Relaxed surfaces of BaSO4 (Pnma)

Miller indices refer to the conventional cell with roughly a = 8.9 Å, b = 5.4 Å, c = 7.2 Å. A slab's termination, or an adsorbate's site, needn't be the most stable one. Unless it was free, the lattice is the bulk crystal's, which may come from another functional.

A (210) slab (16 Ba, 64 O and 16 S atoms), relaxed in PBEsol:
96
Lattice="7.133 0 0 0 13.9918 0 0 0 29.013" pbc="T T F"
O 4.784 3.789 7.782
O 5.915 10.785 7.782
O 5.99 5.887 8.294
O 4.71 12.883 8.294
S 5.037 4.837 8.776
S 5.663 11.833 8.776
O 1.072 2.79 8.852
O 2.494 9.786 8.852
O 3.027 1.297 8.954
Ba 5.703 1.436 9.049
O 0.54 8.293 8.954
Ba 4.997 8.432 9.049
O 3.796 5.54 9.227
O 6.903 12.536 9.227
S 1.983 2.004 9.732
S 1.584 9 9.732
Ba 1.113 5.439 9.807
Ba 2.454 12.435 9.807
O 5.689 4.164 9.975
O 5.01 11.159 9.975
O 1.153 0.954 10.428
O 2.413 7.949 10.428
O 2.58 2.915 10.756
O 0.987 9.911 10.756
O 6.376 6.891 11.263
O 4.323 13.887 11.263
O 5.764 1.765 11.762
O 4.935 8.761 11.762
O 2.241 5.693 12.324
O 1.326 12.689 12.324
S 4.89 0.698 12.363
Ba 4.623 4.164 12.398
O 0.284 4.263 12.441
S 5.81 7.693 12.363
Ba 6.076 11.16 12.398
O 3.282 11.259 12.441
Ba 1.088 1.375 13.158
O 3.852 1.36 13.194
S 1.357 4.898 13.244
O 4.953 6.835 13.239
Ba 2.479 8.371 13.158
O 6.848 8.356 13.194
S 2.21 11.894 13.244
O 5.747 13.831 13.239
O 2.204 3.823 13.862
O 1.363 10.819 13.862
O 0.839 5.782 14.304
O 2.728 12.778 14.304
O 6.294 2.585 14.709
O 4.405 9.581 14.709
O 4.929 4.544 15.151
O 5.77 11.54 15.151
O 0.285 0.011 15.819
O 2.18 1.532 15.774
S 5.776 3.469 15.769
O 3.281 7.007 15.819
O 1.386 8.528 15.774
S 4.923 10.465 15.769
Ba 6.045 6.992 15.855
Ba 4.654 13.988 15.855
S 1.323 0.674 16.65
O 6.849 4.104 16.572
Ba 2.51 4.203 16.615
S 2.244 7.67 16.65
O 3.851 11.1 16.572
Ba 1.057 11.199 16.615
O 4.892 2.674 16.689
O 5.807 9.67 16.689
O 1.369 6.602 17.251
O 2.198 13.598 17.251
O 0.757 1.476 17.75
O 2.81 8.472 17.75
O 4.553 5.452 18.257
O 6.146 12.448 18.257
O 4.72 0.418 18.585
O 5.98 7.414 18.585
O 1.444 4.204 19.038
O 2.123 11.199 19.038
Ba 6.02 2.928 19.206
Ba 4.679 9.924 19.206
S 5.15 6.363 19.281
S 5.549 13.359 19.281
O 3.337 2.827 19.786
O 0.23 9.823 19.786
Ba 1.43 6.931 19.964
Ba 2.136 13.927 19.964
O 6.593 0.074 20.059
O 4.106 7.07 20.059
S 2.096 3.53 20.237
O 6.061 5.577 20.161
S 1.47 10.526 20.237
O 4.639 12.573 20.161
O 1.143 2.48 20.719
O 2.423 9.476 20.719
O 2.349 4.578 21.231
O 1.218 11.574 21.231

A (001) slab (8 Ba, 32 O and 8 S atoms), relaxed in PBEsol:
48
Lattice="5.4213 0 0 0 8.8437 0 0 0 29.3784" pbc="T T F"
O 4.066 6.196 7.946
O 4.066 3.732 8.254
O 2.833 0.702 8.904
O 5.299 0.702 8.904
S 4.066 5.049 8.887
Ba 1.355 7.281 8.89
S 4.066 0.589 9.738
O 2.847 5.178 9.785
O 5.285 5.178 9.785
Ba 1.355 2.793 10.007
O 4.066 8.104 10.41
O 4.066 1.707 10.732
O 1.355 7.188 11.517
O 1.355 0.782 11.889
Ba 4.066 6.062 12.226
O 0.147 3.715 12.452
O 2.564 3.715 12.452
S 1.355 8.292 12.522
S 1.355 3.87 13.33
O 0.143 8.138 13.384
O 2.568 8.138 13.384
Ba 4.066 1.647 13.533
O 1.355 5.212 13.939
O 1.355 2.779 14.339
O 4.066 6.064 15.039
O 4.066 3.632 15.439
Ba 1.355 7.196 15.846
O 2.854 0.706 15.994
O 5.278 0.706 15.994
S 4.066 4.974 16.049
S 4.066 0.551 16.857
O 2.857 5.129 16.927
O 5.274 5.129 16.927
Ba 1.355 2.781 17.152
O 4.066 8.062 17.489
O 4.066 1.656 17.861
O 1.355 7.136 18.647
O 1.355 0.74 18.969
Ba 4.066 6.051 19.372
O 0.136 3.665 19.593
O 2.574 3.665 19.593
S 1.355 8.254 19.64
Ba 4.066 1.562 20.488
S 1.355 3.795 20.491
O 0.123 8.141 20.474
O 2.588 8.141 20.474
O 1.355 5.112 21.125
O 1.355 2.647 21.432

A (110) slab (12 Ba, 48 O and 12 S atoms), relaxed in PBEsol:
72
Lattice="7.133 0 0 0 10.3731 0 0 0 30.9819" pbc="T T F"
O 5.986 0.179 7.955
O 4.727 8.46 8.257
S 5.044 9.794 8.8
O 3.821 0.197 9.14
Ba 1.044 0.272 9.51
O 1.17 7.948 9.457
Ba 5.775 6.813 10.135
O 5.793 9.534 10.13
O 4.813 4.203 10.155
O 3.095 6.633 10.22
O 6.312 2.247 10.338
S 2.021 7.572 10.618
S 5.794 3.457 10.995
O 2.553 8.804 11.265
O 6.903 4.396 11.358
O 2.247 1.647 11.641
O 1.152 6.848 11.613
Ba 2.529 4.425 11.871
Ba 4.675 0.283 12.184
O 0.331 0.317 12.306
O 5.058 3.045 12.257
O 5.758 8.103 12.577
S 1.393 1.223 12.811
O 4.457 6.077 12.811
O 0.863 2.432 13.474
S 4.946 7.28 13.528
O 2.26 0.465 13.767
Ba 1.114 8.259 13.977
O 1.38 5.441 14.146
O 3.855 8.113 14.077
Ba 6.054 4.026 14.618
O 5.84 6.832 14.645
O 3.261 4.013 14.71
O 4.908 1.504 14.791
O 6.385 9.958 14.974
S 2.227 4.928 15.277
S 5.793 0.715 15.705
O 2.818 6.058 16.008
O 1.341 4.139 16.191
O 6.827 1.63 16.272
O 2.273 9.184 16.337
Ba 2.487 1.617 16.364
O 4.947 0.202 16.836
O 0.288 7.903 16.905
Ba 4.68 7.758 17.005
O 5.826 5.178 17.215
O 4.429 3.211 17.508
S 1.38 8.736 17.454
S 4.959 4.42 18.171
O 0.89 9.94 18.171
O 2.192 7.913 18.405
O 1.491 2.598 18.725
O 3.898 5.326 18.675
Ba 1.108 5.36 18.798
Ba 6.095 1.218 19.111
O 5.813 3.996 19.341
O 4.718 9.168 19.369
O 3.336 1.247 19.624
O 6.119 7.212 19.717
S 2.228 2.186 19.987
S 5.587 8.444 20.364
O 2.746 3.396 20.644
O 1.247 1.44 20.827
Ba 2.209 9.203 20.846
O 6.661 9.383 20.762
O 2.227 6.482 20.852
Ba 4.611 5.371 21.472
O 4.736 8.068 21.525
O 0.254 5.446 21.842
S 1.477 6.222 22.182
O 1.16 7.556 22.725
O 2.419 5.464 23.027

A (101) slab (8 Ba, 32 O and 8 S atoms), relaxed in PBEsol:
48
Lattice="5.4213 0 0 0 11.3618 0 0 0 26.5893" pbc="T T F"
O 2.831 5.793 8.317
O 5.3 5.793 8.317
Ba 1.355 8.145 8.252
S 4.066 6.24 9.032
O 4.066 7.753 9.004
O 0.158 10.369 9.158
O 2.552 10.369 9.158
O 1.355 1.148 9.342
Ba 1.355 3.823 9.715
S 1.355 11.092 9.71
O 4.066 2.689 9.755
O 4.066 5.726 10.413
O 1.355 7.817 10.7
S 4.066 2.388 11.199
O 1.355 10.917 11.202
Ba 4.066 9.615 11.302
O 4.066 0.952 11.535
O 2.852 3.029 11.825
O 5.279 3.029 11.825
O 1.355 5.649 11.86
S 1.355 7.125 12.017
O 0.141 7.549 12.773
O 2.569 7.549 12.773
Ba 4.066 5.257 13.194
Ba 1.355 1.294 13.395
O 2.852 10.363 13.816
O 5.28 10.363 13.816
S 4.066 10.788 14.573
O 4.066 0.902 14.729
O 0.142 3.521 14.764
O 2.569 3.521 14.764
O 1.355 5.598 15.054
Ba 1.355 8.297 15.287
S 1.355 4.163 15.39
O 4.066 6.996 15.387
O 4.066 10.096 15.889
O 1.355 0.825 16.177
O 1.355 3.862 16.835
Ba 4.066 2.727 16.875
S 4.066 6.821 16.879
O 4.066 5.402 17.247
O 2.869 7.544 17.431
O 5.263 7.544 17.431
S 1.355 0.311 17.557
O 1.355 10.16 17.586
O 0.121 0.758 18.273
O 2.59 0.758 18.273
Ba 4.066 9.768 18.337
